Relaxed crystal structures

KSrP (Pnma), relaxed in r2SCAN:
{"group": "Pnma", "cell": {"a": 8.461, "b": 5.106, "c": 8.854}, "sites": [["K", "4c", 0.0171, 0.25, 0.1721], ["Sr", "4c", 0.1524, 0.25, 0.586], ["P", "4c", 0.2907, 0.25, 0.9031]]}

Sr2Cd2P3 (C2/m), relaxed in r2SCAN:
{"group": "C2/m", "cell": {"a": 16.252, "b": 4.348, "c": 12.093, "beta": 126.61}, "sites": [["Sr", "4i", 0.1107, 0, 0.4574], ["Sr", "4i", 0.2291, 0, 0.8293], ["Cd", "4i", 0.0934, 0, 0.1571], ["Cd", "4i", 0.4557, 0, 0.1854], ["P", "4i", 0.1227, 0, 0.9673], ["P", "4i", 0.3442, 0, 0.6922], ["P", "4i", 0.4287, 0, 0.3892]]}

Sr2Mg2P3 (C2/m), relaxed in r2SCAN:
{"group": "C2/m", "cell": {"a": 16.11, "b": 4.307, "c": 12.022, "beta": 126.32}, "sites": [["Sr", "4i", 0.1149, 0, 0.4641], ["Sr", "4i", 0.2284, 0, 0.8294], ["Mg", "4i", 0.0883, 0, 0.1552], ["Mg", "4i", 0.4605, 0, 0.1834], ["P", "4i", 0.115, 0, 0.9632], ["P", "4i", 0.3481, 0, 0.6994], ["P", "4i", 0.4327, 0, 0.3854]]}

SrCuP (P63/mmc), relaxed in r2SCANh:
{"group": "P6_3/mmc", "cell": {"a": 4.116, "c": 8.464}, "sites": [["Sr", "2a", 0, 0, 0], ["Cu", "2c", "1/3", "2/3", 0.25], ["P", "2d", "1/3", "2/3", 0.75]]}

Sr3Ga2P4 (C2/c), relaxed in r2SCAN:
{"group": "C2/c", "cell": {"a": 13.193, "b": 10.214, "c": 6.664, "beta": 90.4}, "sites": [["Sr", "4e", 0, 0.1003, 0.25], ["Sr", "8f", 0.1234, 0.3714, 0.5395], ["Ga", "8f", 0.2035, 0.1204, 0.9164], ["P", "8f", 0.1195, 0.3231, 0.0223], ["P", "8f", 0.158, 0.0819, 0.575]]}

Sr5Si2P (I4/mcm), relaxed in r2SCAN:
{"group": "I4/mcm", "cell": {"a": 8.072, "c": 15.17}, "sites": [["Sr", "4c", 0, 0, 0], ["Sr", "16l", 0.1757, 0.6757, 0.1446], ["Si", "8h", 0.391, 0.891, 0], ["P", "4a", 0, 0, 0.25]]}
